Relaxed point defects in Sn2Te5 (C2/m)

Each is one defect in a periodic cell, named by the atoms that it adds and removes. Nearby atoms may have rearranged, and its site needn't be the most stable one. Unless it was free, the lattice is the bulk crystal's, which may come from another functional.

One interstitial S atom (SSn14Te35, charge -1, atomic moments summing to 0.6 μB), loosely relaxed in r2SCAN+rVV10:
50
Lattice="-5.4513 0 7.9903 8.9663 0 7.8217 -7.2088 15.0082 0.0843" pbc="T T T"
Sn -0.224 2.009 2.794
Sn -0.108 6.425 2.799
Sn -7.556 12.84 3.076
Te -4.261 12.839 3.43
Te -3.826 4.14 3.53
Te -3.806 8.712 3.518
Te -1.59 0.039 4.528
Te -1.578 12.819 4.516
Te -1.169 4.242 4.563
Te -1.154 8.625 4.557
Sn 2.067 4.343 4.857
Sn -5.049 6.434 4.904
Sn 1.87 0.001 5.095
Sn -5.266 10.624 5.223
Te 3.857 4.286 7.056
Te 3.849 8.58 7.059
Te -3.36 14.98 7.241
Te -3.344 6.428 7.302
Te -3.353 10.761 7.349
Te -10.582 12.893 7.338
Te -3.361 2.097 7.359
Te 1.701 6.43 7.505
Te 1.844 2.182 7.872
Te 1.83 10.679 7.875
Te 1.778 14.947 7.915
Te -5.41 4.304 7.983
Te -5.402 8.555 7.981
Te -5.417 12.921 7.986
Te 6.897 2.174 8.468
Te -0.269 0.056 8.598
Te -0.146 4.334 8.616
Te -0.15 8.523 8.619
Te -7.513 10.696 8.625
Te -0.281 12.803 8.612
Te -7.49 6.433 8.689
S 3.071 6.44 9.898
Sn 1.754 4.345 10.821
Sn 1.743 8.522 10.834
Sn -5.663 10.848 10.767
Sn 1.412 0.023 10.888
Te -2.045 6.432 11.227
Te 4.689 0.017 11.265
Te -2.321 2.061 11.299
Te -2.322 10.807 11.308
Te 0.214 2.086 12.568
Te 0.47 6.427 12.583
Te 0.207 10.786 12.589
Sn -3.382 8.523 12.843
Sn 3.688 2.228 13.062
Sn -3.594 12.856 13.099

One interstitial O atom (OSn14Te35, charge -2), loosely relaxed in r2SCAN+rVV10:
50
Lattice="-5.4513 0 7.9903 8.9663 0 7.8217 -7.2088 15.0082 0.0843" pbc="T T T"
Sn -0.212 6.457 2.772
Sn -7.42 12.841 2.847
Sn -0.185 2.148 2.857
Te -3.992 4.383 3.437
Te -4.118 8.546 3.431
Te -4.071 12.797 3.413
Te -1.321 4.324 4.547
Te -1.443 8.542 4.509
Te -1.505 12.807 4.605
Te -8.528 14.976 4.625
Sn 1.969 4.303 5.02
Sn -5.288 10.687 5.131
Sn -5.245 15.003 5.102
Sn -5.261 6.401 5.184
Te 3.865 4.35 7.146
Te 3.813 8.591 7.175
Te -3.35 14.946 7.226
Te -3.304 2.148 7.344
Te -3.34 6.458 7.305
Te -3.403 10.708 7.262
Te -10.549 12.849 7.382
Te 1.775 2.145 7.615
Te 1.791 6.398 7.912
Te 1.752 10.702 7.896
Te -5.328 0.056 7.972
Te -5.328 4.239 7.975
Te -5.463 8.6 7.987
Te -5.424 12.9 7.997
Te 6.96 2.145 8.498
Te -0.307 12.895 8.53
Te -0.173 0.096 8.621
Te -0.17 4.197 8.622
Te -7.518 6.403 8.624
Te -0.299 8.584 8.593
Te -7.51 10.719 8.689
O 2.742 2.141 10.582
Sn 1.728 0.286 10.824
Sn 1.732 4.004 10.821
Sn 1.484 8.518 10.811
Sn -5.726 10.786 10.908
Te -2.306 6.504 11.321
Te -2.358 10.756 11.338
Te -2.23 14.921 11.336
Te -2.262 2.148 11.36
Te 0.317 10.759 12.409
Te 0.267 6.493 12.501
Te 0.251 2.148 12.697
Sn 3.722 2.144 12.704
Sn -3.528 8.614 13.036
Sn -3.505 12.908 13.083

One interstitial O atom (OSn14Te35), loosely relaxed in r2SCAN+rVV10:
50
Lattice="-5.4513 0 7.9903 8.9663 0 7.8217 -7.2088 15.0082 0.0843" pbc="T T T"
Sn -0.05 2.3 2.58
Sn -7.44 12.878 2.911
O -0.406 4.318 3.286
Te -3.979 8.563 3.334
Te -4.09 12.87 3.435
Te -3.568 4.283 3.657
Te -1.326 0.123 4.428
Te -1.339 8.427 4.431
Te -1.452 12.826 4.566
Sn -5.13 6.38 5.005
Sn -5.221 10.652 5.09
Sn 1.964 4.291 5.219
Sn -5.28 14.984 5.175
Te -1.12 4.245 5.253
Te 3.801 0.005 7.236
Te 3.802 8.566 7.234
Te -3.353 2.078 7.263
Te -3.366 6.531 7.264
Te -3.385 10.724 7.273
Te 3.819 4.293 7.364
Te -10.589 12.856 7.353
Te -5.377 4.296 7.793
Te -5.464 8.606 7.944
Te 1.755 10.724 7.887
Te 1.742 2.113 7.992
Te 1.725 6.454 7.992
Te -5.469 12.853 7.978
Te 6.936 2.176 8.364
Te -7.493 6.407 8.529
Te -0.328 8.595 8.607
Te -7.544 10.729 8.645
Te -0.314 12.866 8.555
Te -0.311 4.286 8.712
Te -7.532 14.995 8.693
Sn -5.505 6.319 10.559
Sn 1.495 0.001 10.82
Sn 1.492 8.56 10.816
Sn -5.696 10.698 10.817
Sn 1.575 4.292 10.879
Te 4.995 0.01 11.155
Te -2.33 10.722 11.342
Te -2.385 2.178 11.395
Te -2.404 6.408 11.386
Te 0.305 2.155 12.515
Te 0.286 6.423 12.514
Te 0.315 10.752 12.466
Sn 3.839 2.188 12.83
Sn -3.46 12.939 12.992
Sn -3.523 8.611 13.084
Te -3.694 14.984 15.865

One interstitial O atom (OSn14Te35, charge -1, atomic moments summing to 0.6 μB), loosely relaxed in r2SCAN+rVV10:
50
Lattice="-5.4513 0 7.9903 8.9663 0 7.8217 -7.2088 15.0082 0.0843" pbc="T T T"
Sn -0.095 6.253 2.639
Sn -0.095 2.347 2.661
Sn -7.446 12.939 2.903
Te -4.02 8.549 3.346
O -0.541 4.307 3.39
Te -4.092 12.851 3.442
Te -3.708 4.281 3.601
Te -1.36 0.161 4.442
Te -1.363 8.406 4.439
Te -1.438 12.806 4.557
Sn -5.153 6.352 5.011
Sn -5.231 10.646 5.113
Sn -5.26 15.004 5.146
Sn 1.986 4.301 5.199
Te -1.148 4.265 5.496
Te 3.815 8.583 7.212
Te -3.349 2.091 7.263
Te -3.362 6.507 7.254
Te -3.383 10.708 7.281
Te -3.39 14.996 7.298
Te 3.876 4.291 7.378
Te -10.585 12.881 7.372
Te -5.411 4.294 7.817
Te 1.723 10.745 7.888
Te -5.42 0.024 7.969
Te 1.798 2.123 7.97
Te 1.785 6.449 7.967
Te -5.438 8.561 7.953
Te -5.489 12.839 7.975
Te 6.937 2.182 8.384
Te -7.494 6.398 8.541
Te -0.312 0.003 8.592
Te -0.314 4.282 8.604
Te -0.317 8.575 8.583
Te -0.342 12.832 8.58
Te -7.558 10.75 8.665
Sn 1.639 4.282 10.767
Sn 1.515 8.599 10.779
Sn -5.696 10.651 10.814
Sn -5.695 14.974 10.876
Te 4.948 0.027 11.177
Te -2.339 6.43 11.344
Te -2.339 2.156 11.362
Te -2.327 10.739 11.351
Te 0.359 6.428 12.442
Te 0.362 2.144 12.454
Te 0.333 10.776 12.451
Sn 3.812 2.219 12.847
Sn -3.498 8.587 13.045
Sn -3.472 12.938 13.029

One interstitial Li atom (LiSn14Te35, charge -1), relaxed in r2SCAN+rVV10:
50
Lattice="-5.4513 0 7.9903 8.9663 0 7.8217 -7.2088 15.0082 0.0843" pbc="T T T"
Sn -0.144 2.191 2.62
Sn -0.141 6.383 2.61
Sn -7.331 12.793 2.954
Te -3.82 8.564 3.383
Te -4.023 12.908 3.469
Te -1.513 4.293 4.026
Te -1.159 0.044 4.527
Te -1.157 8.531 4.517
Te -1.351 12.851 4.603
Sn -5.098 10.655 5.086
Sn 1.635 4.291 5.203
Sn -5.337 6.714 5.166
Sn -5.21 14.996 5.252
Te -3.245 2.138 7.172
Te -3.25 6.433 7.151
Te 3.878 0.007 7.328
Te 3.776 4.29 7.277
Te 3.866 8.569 7.331
Te -3.244 10.844 7.275
Te -10.459 12.74 7.377
Te -5.251 4.288 7.872
Te -0.432 4.275 7.866
Te -5.151 8.721 7.942
Te 1.704 2.219 7.954
Te 1.688 6.349 7.957
Te 1.788 10.603 7.991
Te -12.365 14.865 8.039
Te -5.411 12.976 8.068
Te 7.036 2.054 8.195
Te -7.375 6.524 8.35
Te -0.185 12.936 8.597
Te -0.307 8.591 8.701
Te -7.388 10.644 8.674
Te -7.503 14.984 8.783
Li 5.77 4.293 9.474
Sn 0.845 4.287 10.799
Sn 1.495 0.131 10.943
Sn 1.484 8.445 10.945
Sn -5.568 10.786 10.852
Te 5.142 0.016 11.22
Te 3.764 4.292 11.328
Te -2.507 2.164 11.37
Te -2.507 6.413 11.367
Te -2.277 10.681 11.378
Te 0.393 10.73 12.514
Te 0.117 2.073 12.713
Te 0.109 6.5 12.713
Sn 3.632 1.882 13.004
Sn -3.344 12.936 13.007
Sn -3.457 8.589 13.158

One interstitial Li atom (LiSn14Te35, atomic moments summing to 0.6 μB), relaxed in r2SCAN+rVV10:
50
Lattice="-5.4513 0 7.9903 8.9663 0 7.8217 -7.2088 15.0082 0.0843" pbc="T T T"
Li -3.12 4.29 1.641
Sn -0.221 2.22 2.724
Sn -0.221 6.352 2.718
Sn -7.33 12.809 2.945
Te -3.862 8.568 3.372
Te -3.991 12.904 3.432
Te -1.598 4.29 4.204
Te -1.208 0.025 4.537
Te -1.214 8.552 4.525
Te -1.336 12.865 4.579
Sn -5.104 10.684 5.062
Sn 1.724 4.29 5.216
Sn -5.351 6.729 5.186
Sn -5.232 14.953 5.202
Te -3.26 2.155 7.177
Te -3.264 6.416 7.16
Te 3.858 0.038 7.272
Te 3.813 4.292 7.262
Te 3.846 8.539 7.268
Te -3.247 10.821 7.252
Te -10.457 12.762 7.346
Te 1.77 2.172 7.94
Te -5.271 4.289 7.884
Te 1.758 6.402 7.936
Te -5.139 8.7 7.951
Te 1.772 10.657 7.951
Te -5.429 12.925 8.031
Te -12.35 14.882 8.04
Te 7.033 2.035 8.259
Te -0.389 4.283 8.332
Te -7.381 6.542 8.42
Te -0.293 8.601 8.639
Te -0.179 12.918 8.575
Te -7.385 10.664 8.654
Te -7.489 14.979 8.724
Sn -5.57 10.77 10.844
Sn 1.514 0.111 10.868
Sn 0.964 4.284 10.913
Sn 1.507 8.467 10.863
Te 5.109 0.015 11.209
Te 3.856 4.29 11.304
Te -2.57 6.405 11.349
Te -2.249 10.682 11.336
Te -2.57 2.169 11.352
Te 0.405 10.716 12.482
Te 0.106 2.072 12.628
Te 0.106 6.501 12.622
Sn 3.618 1.86 13.022
Sn -3.346 12.907 12.977
Sn -3.482 8.629 13.103

One interstitial Li atom (LiSn28Te70, charge +1), relaxed in r2SCAN+rVV10:
99
Lattice="-14.4176 0 0.1686 -3.515 0 -15.8119 -7.2088 -15.0082 0.0843" pbc="T T T"
Te -3.523 -0.001 -15.773
Te -10.726 -10.718 -15.684
Te -10.731 -6.435 -15.723
Te -10.729 -2.147 -15.71
Te -17.946 -12.862 -15.628
Te -17.941 -8.572 -15.627
Te -5.59 -2.143 -15.082
Te -12.8 -12.863 -14.984
Te -12.793 -8.574 -14.99
Te -12.792 -4.295 -15.003
Te -12.792 -0.001 -14.999
Te -20.006 -10.713 -14.911
Te -20.001 -6.419 -14.92
Sn -10.95 -12.866 -12.821
Sn -18.146 -10.725 -12.754
Sn -10.941 -8.576 -12.825
Sn -18.148 -6.439 -12.756
Sn -10.94 -4.284 -12.837
Sn -10.939 0 -12.836
Sn -18.155 -2.144 -12.746
Te -7.574 -8.585 -12.356
Te -7.58 -4.304 -12.37
Te -7.595 -0.003 -12.36
Te -14.798 -10.714 -12.274
Te -14.79 -6.413 -12.291
Te -14.791 -2.135 -12.278
Te -21.997 -12.865 -12.188
Te -12.125 -10.712 -11.152
Te -12.122 -6.422 -11.157
Te -4.909 -4.296 -11.242
Te -12.115 -2.144 -11.16
Te -4.922 -0.005 -11.237
Te -19.321 -12.863 -11.073
Te -19.316 -8.576 -11.076
Sn -8.764 -10.724 -10.691
Sn -8.759 -6.437 -10.688
Sn -8.76 -2.159 -10.696
Sn -15.967 -12.86 -10.596
Sn -15.967 -8.554 -10.614
Sn -15.971 -4.278 -10.605
Sn -23.183 -15 -10.52
Te -14.081 -12.864 -8.46
Te -14.094 -8.537 -8.455
Te -6.905 -6.451 -8.515
Te -6.883 -2.179 -8.537
Te -14.097 -0.043 -8.451
Te -21.307 -10.683 -8.368
Te -14.122 -4.267 -8.429
Te -9.124 -12.864 -7.812
Te -8.946 -8.556 -7.787
Te -8.97 -4.308 -7.801
Te -8.883 -0.066 -7.832
Te -16.093 -10.649 -7.746
Te -16.188 -6.41 -7.714
Te -16.161 -2.157 -7.701
Te -3.829 -4.286 -7.167
Te -11.061 -15.006 -7.061
Te -18.153 -12.861 -7.08
Te -11.05 -10.716 -7.061
Te -11.029 -6.426 -7.084
Te -11.011 -2.142 -7.105
Te -18.222 -8.575 -7.014
Li -20.881 -12.862 -6.328
Sn -2.012 -0.011 -4.955
Sn -16.366 -12.867 -4.876
Sn -9.218 -10.713 -4.864
Sn -9.189 -6.425 -4.909
Sn -9.183 -2.151 -4.926
Sn -16.388 -8.573 -4.841
Sn -16.402 -4.296 -4.827
Te -5.859 -2.138 -4.462
Te -13.076 -12.863 -4.363
Te -13.068 -8.58 -4.376
Te -5.827 -6.433 -4.443
Te -13.04 -4.281 -4.362
Te -20.256 -14.991 -4.238
Te -20.252 -10.733 -4.24
Te -3.188 -2.154 -3.32
Te -17.537 -14.986 -3.177
Te -10.41 -12.866 -3.212
Te -17.535 -10.743 -3.178
Te -10.395 -8.564 -3.236
Te -17.573 -6.444 -3.153
Te -10.368 -4.278 -3.239
Sn -7.011 -4.286 -2.768
Sn -7.02 -0.001 -2.758
Sn -7.021 -12.858 -2.672
Sn -14.229 -10.713 -2.674
Sn -7.022 -8.532 -2.735
Sn -14.219 -6.425 -2.685
Sn -14.235 -2.179 -2.654
Te -5.139 -8.592 -0.602
Te -5.147 -4.293 -0.616
Te -5.153 -0.002 -0.611
Te -12.361 -10.719 -0.529
Te -12.356 -6.43 -0.533
Te -12.351 -2.13 -0.523
Te -19.549 -12.865 -0.382
Te -14.425 -4.283 0.17

One interstitial Co atom (CoSn14Te35, charge +3), loosely relaxed in r2SCAN+rVV10:
50
Lattice="-5.4513 0 7.9903 8.9663 0 7.8217 -7.2088 15.0082 0.0843" pbc="T T T"
Te -2.181 6.256 0.815
Co -1.405 4.035 2.15
Sn -0.217 1.911 2.755
Sn -0.067 6.614 2.759
Te -3.798 4.226 2.983
Sn -7.486 12.601 3
Te -4.077 8.494 3.43
Te -4.094 12.793 3.395
Te -1.423 8.548 4.579
Te -1.448 12.887 4.606
Te -0.737 4.398 4.656
Te -8.156 14.961 4.834
Sn 2.148 4.278 4.859
Sn -5.05 6.215 4.972
Sn -5.324 10.637 5.129
Sn -5.142 14.936 5.053
Te 3.705 0.006 7.218
Te 3.626 4.275 7.219
Te -3.533 2.119 7.255
Te -3.391 6.432 7.332
Te -3.458 10.681 7.308
Te 3.673 8.572 7.374
Te -10.738 12.899 7.572
Te 8.74 0.117 7.935
Te 1.55 2.136 7.939
Te -5.571 4.31 7.936
Te -5.379 8.627 7.936
Te -5.634 12.861 7.935
Te 1.533 6.439 7.995
Te 1.64 10.736 7.997
Te 6.623 2.343 8.252
Te -0.445 4.233 8.748
Te -0.422 8.573 8.741
Te -7.576 10.686 8.682
Te -0.434 12.915 8.728
Te -7.631 14.976 8.737
Sn 1.62 4.467 10.766
Sn -5.545 14.847 10.753
Sn -5.791 10.733 10.906
Sn 1.387 8.602 10.97
Te -2.689 2.076 11.095
Te -2.105 14.872 11.267
Te -2.298 6.523 11.362
Te -2.575 10.766 11.439
Sn 4.202 2.135 12.544
Te 1.313 2.056 12.591
Te 0.095 10.725 12.606
Te 0.308 6.378 12.653
Sn -3.535 13.001 13.144
Sn -3.603 8.57 13.19

One interstitial Co atom (CoSn14Te35, charge +1), loosely relaxed in r2SCAN+rVV10:
50
Lattice="-5.4513 0 7.9903 8.9663 0 7.8217 -7.2088 15.0082 0.0843" pbc="T T T"
Co -1.299 4.289 2.163
Sn -0.05 2.021 2.718
Sn -7.51 12.826 2.961
Te -3.656 4.287 3.081
Te -4.044 8.569 3.371
Te -4.161 12.854 3.458
Te -1.402 0.059 4.512
Te -1.402 8.518 4.505
Te -1.525 12.839 4.603
Te -0.663 4.29 4.695
Sn -5.017 6.266 4.898
Sn 2.236 4.289 4.952
Sn -5.309 10.662 5.119
Sn -5.303 14.975 5.211
Te -3.396 2.11 7.304
Te 3.723 4.29 7.325
Te -3.394 6.463 7.3
Te 3.757 8.587 7.271
Te -3.458 10.695 7.292
Te -10.662 12.886 7.379
Te -3.452 15.003 7.352
Te -5.474 4.286 7.913
Te 1.675 10.729 7.912
Te 1.628 2.127 7.978
Te 1.627 6.453 7.975
Te -5.453 8.562 7.973
Te -5.534 12.855 7.988
Te 6.819 2.296 8.437
Te -7.602 6.274 8.598
Te -0.374 8.604 8.649
Te -0.367 12.885 8.6
Te -0.377 4.289 8.701
Te -7.572 10.698 8.677
Te -7.584 14.981 8.723
Sn -5.503 6.55 10.707
Sn 1.555 4.293 10.846
Sn 1.479 8.606 10.84
Sn -5.75 10.756 10.858
Sn -5.729 14.973 10.913
Te 4.923 0.009 11.198
Te -2.317 2.082 11.332
Te -2.33 6.499 11.332
Te -2.408 10.73 11.369
Te 0.226 10.744 12.512
Te 0.398 2.133 12.553
Te 0.385 6.44 12.557
Sn 3.951 2.311 12.725
Sn -3.552 12.926 13.032
Sn -3.551 8.614 13.125
Te 3.517 0.006 15.803

One interstitial Co atom (CoSn14Te35, charge -1), loosely relaxed in r2SCAN+rVV10:
50
Lattice="-5.4513 0 7.9903 8.9663 0 7.8217 -7.2088 15.0082 0.0843" pbc="T T T"
Sn -0.123 6.423 2.817
Sn -0.158 2.098 2.859
Sn -7.405 12.816 2.871
Te -4.083 4.275 3.209
Te -3.967 8.603 3.328
Te -4.028 12.9 3.466
Te -1.296 8.578 4.485
Te -1.332 12.887 4.509
Te -8.593 14.973 4.587
Te -0.817 4.283 4.703
Sn -5.189 6.408 4.939
Sn -5.182 10.689 5.077
Sn -5.312 14.895 5.25
Sn 2.146 4.263 5.465
Te -3.312 6.438 7.13
Te -3.327 2.095 7.16
Te -3.338 10.76 7.242
Te 3.714 0.16 7.327
Te 4.523 4.291 7.336
Te 3.695 8.392 7.347
Te -10.575 12.792 7.364
Te -5.284 4.278 7.893
Te -5.305 8.59 7.921
Te 1.611 10.621 7.934
Te -5.563 12.92 7.992
Te -12.546 14.969 8.024
Te 1.733 2.454 8.185
Te 1.7 6.063 8.194
Te 7.025 2.166 8.469
Te -0.31 12.921 8.545
Te -7.387 6.405 8.612
Te -0.488 8.72 8.595
Te -7.486 10.627 8.606
Te -7.679 14.806 8.647
Te -0.658 4.257 8.77
Co 3.086 4.263 9.225
Sn 1.451 0.119 10.647
Sn 1.465 8.411 10.651
Sn -5.613 10.758 10.751
Sn 1.186 4.254 10.938
Te -2.303 14.956 11.27
Te -2.552 2.122 11.406
Te -2.526 6.409 11.41
Te -2.256 10.657 11.396
Te 0.441 10.654 12.43
Te 0.185 2.053 12.533
Te 0.206 6.47 12.534
Sn 3.748 2.188 12.803
Sn -3.457 12.833 13.029
Sn -3.531 8.638 13.149

One interstitial Co atom (CoSn14Te35, charge -3), loosely relaxed in r2SCAN+rVV10:
50
Lattice="-5.4513 0 7.9903 8.9663 0 7.8217 -7.2088 15.0082 0.0843" pbc="T T T"
Te -2.29 6.026 0.916
Co -1.7 3.77 2.036
Sn -0.149 6.564 2.733
Sn -0.395 1.836 2.824
Sn -7.379 12.894 3.044
Te -4.003 4.085 3.057
Te 2.462 1.958 3.302
Te -4.145 8.544 3.459
Te -3.966 12.757 3.526
Te -1.139 4.379 4.487
Te -1.266 12.836 4.53
Te -1.437 8.62 4.559
Te -8.693 14.948 4.826
Sn 1.958 4.327 5.048
Sn -5.092 6.149 4.988
Sn -5.327 14.728 5.279
Sn -5.15 10.555 5.452
Te -3.326 6.657 7.136
Te 3.831 0.183 7.27
Te 3.776 4.231 7.331
Te 3.871 8.625 7.276
Te -3.393 2.181 7.405
Te -3.073 11.043 7.372
Te -10.565 12.91 7.511
Te -5.592 8.465 7.714
Te 8.778 0.222 7.851
Te 1.617 2.102 7.876
Te 6.642 2.315 7.931
Te 1.75 6.404 7.927
Te 1.841 10.792 7.989
Te -5.264 12.81 8.052
Te -5.366 4.356 8.255
Te -0.401 4.387 8.553
Te -0.293 8.6 8.611
Te -7.463 10.701 8.622
Te -7.575 14.918 8.597
Te -0.302 12.896 8.705
Sn 1.474 0.051 10.718
Sn 1.457 4.086 10.746
Sn 1.602 8.538 10.747
Sn -5.612 10.649 10.788
Te 4.701 0.096 11.356
Te -2.174 6.47 11.41
Te -2.213 10.8 11.437
Te 0.156 2.049 12.325
Te 0.585 6.384 12.541
Te 0.528 10.693 12.532
Sn 3.654 2.383 13.052
Sn -3.403 8.597 13.075
Sn -3.463 12.892 13.162

One interstitial Co atom (CoSn14Te35, charge -2, atomic moments summing to 0.8 μB), relaxed in r2SCAN+rVV10:
50
Lattice="-5.4513 0 7.9903 8.9663 0 7.8217 -7.2088 15.0082 0.0843" pbc="T T T"
Sn -0.139 2.108 2.882
Sn -0.112 6.422 2.854
Sn -7.401 12.827 2.876
Te -4.104 4.271 3.171
Te -3.977 8.582 3.335
Te -4.023 12.875 3.474
Te -1.313 8.575 4.513
Te -1.316 12.886 4.506
Te -8.583 14.979 4.607
Te -0.83 4.282 4.702
Sn -5.205 6.372 4.927
Sn -5.186 10.675 5.084
Sn -5.306 14.889 5.245
Sn 2.182 4.269 5.476
Te -3.339 2.107 7.146
Te -3.328 6.421 7.116
Te -3.332 10.727 7.229
Te 3.707 0.139 7.327
Te 4.569 4.285 7.337
Te 3.697 8.412 7.343
Te -10.562 12.829 7.343
Te -5.324 4.275 7.918
Te -5.307 8.559 7.928
Te 1.627 10.639 7.934
Te -5.554 12.902 8.002
Te -12.546 14.996 8.028
Te 1.711 2.483 8.151
Te 1.69 6.039 8.16
Te 7.02 2.163 8.51
Te -0.482 8.762 8.61
Te -7.492 10.606 8.626
Te -0.308 12.939 8.559
Te -7.388 6.404 8.661
Te -7.679 14.77 8.667
Te -0.691 4.261 8.756
Co 3.059 4.265 9.217
Sn 1.473 0.13 10.629
Sn 1.485 8.408 10.634
Sn -5.618 10.739 10.762
Sn 1.165 4.258 10.915
Te -2.288 14.972 11.271
Te -2.559 2.073 11.389
Te -2.535 6.458 11.39
Te -2.261 10.677 11.401
Te 0.449 10.657 12.424
Te 0.206 2.046 12.52
Te 0.223 6.482 12.517
Sn 3.742 2.206 12.785
Sn -3.454 12.855 13.026
Sn -3.532 8.644 13.149

One interstitial Co atom (CoSn14Te35, atomic moments summing to 1 μB), loosely relaxed in r2SCAN+rVV10:
50
Lattice="-5.4513 0 7.9903 8.9663 0 7.8217 -7.2088 15.0082 0.0843" pbc="T T T"
Co -1.302 4.289 2.161
Sn -0.052 2.014 2.715
Sn -7.519 12.851 2.957
Te -3.68 4.289 3.223
Te -4.09 8.576 3.365
Te -4.182 12.86 3.457
Te -1.447 0.058 4.498
Te -1.448 8.512 4.497
Te -1.53 12.833 4.583
Te -0.721 4.288 4.698
Sn -5.068 6.265 4.944
Sn 2.185 4.287 5.042
Sn -5.311 10.66 5.148
Sn -5.318 14.994 5.215
Te -3.345 2.084 7.255
Te -3.349 6.492 7.256
Te 3.769 8.576 7.264
Te -3.417 10.724 7.279
Te -3.439 15.006 7.34
Te 3.767 4.294 7.37
Te -10.626 12.86 7.366
Te -5.409 4.284 7.918
Te 1.702 10.744 7.91
Te -5.414 0.036 7.97
Te 1.656 2.132 7.978
Te 1.643 6.449 7.976
Te -5.418 8.536 7.969
Te -5.51 12.839 7.992
Te 6.856 2.265 8.395
Te -7.565 6.303 8.553
Te -0.37 8.609 8.621
Te -0.344 12.896 8.572
Te -0.363 4.282 8.696
Te -7.552 10.685 8.655
Te -7.575 14.984 8.704
Sn -5.506 6.56 10.701
Sn 1.469 8.611 10.814
Sn 1.555 4.29 10.856
Sn -5.76 10.726 10.861
Sn -5.737 14.974 10.896
Te 4.876 0.002 11.189
Te -2.335 2.092 11.362
Te -2.348 6.484 11.364
Te -2.427 10.723 11.368
Te 0.377 2.126 12.541
Te 0.367 6.454 12.536
Te 0.225 10.748 12.492
Sn 3.901 2.315 12.768
Sn -3.564 8.594 13.128
Sn -3.556 12.93 13.057

One interstitial Co atom (CoSn14Te35, charge +2, atomic moments summing to 1.1 μB), loosely relaxed in r2SCAN+rVV10:
50
Lattice="-5.4513 0 7.9903 8.9663 0 7.8217 -7.2088 15.0082 0.0843" pbc="T T T"
Co -1.389 4.048 2.244
Sn -0.124 6.56 2.734
Sn -0.177 1.846 2.755
Sn -7.468 12.572 3.018
Te -3.853 4.28 3.056
Te -4.068 8.544 3.387
Te -4.042 12.809 3.42
Te -1.438 8.536 4.555
Te -1.41 12.889 4.603
Te -0.709 4.357 4.745
Sn 2.147 4.247 4.845
Te -8.222 14.916 4.82
Sn -5.119 6.289 4.962
Sn -5.299 10.666 5.103
Sn -5.165 14.891 5.152
Te -3.543 2.156 7.233
Te 3.614 4.291 7.2
Te 3.756 0.016 7.276
Te -3.404 6.421 7.273
Te 3.674 8.559 7.349
Te -3.447 10.706 7.298
Te -10.721 12.896 7.548
Te 8.757 0.083 7.917
Te 1.578 2.124 7.95
Te -5.6 4.333 7.931
Te -5.355 8.608 7.935
Te 1.489 6.447 7.98
Te 1.662 10.723 7.968
Te -5.6 12.845 7.969
Te 6.653 2.303 8.329
Te -0.463 4.218 8.708
Te -7.636 6.368 8.713
Te -0.434 8.591 8.723
Te -7.558 10.7 8.66
Te -0.397 12.903 8.718
Te -7.601 14.972 8.777
Sn 1.589 4.482 10.742
Sn -5.498 14.847 10.761
Sn -5.774 10.717 10.882
Sn 1.362 8.598 10.967
Te -2.64 2.032 11.157
Te -2.385 6.51 11.319
Te -2.067 14.917 11.285
Te -2.571 10.74 11.432
Te 1.317 2.092 12.597
Sn 4.178 2.184 12.555
Te 0.234 6.382 12.604
Te 0.078 10.708 12.617
Sn -3.517 13.004 13.124
Sn -3.639 8.554 13.195
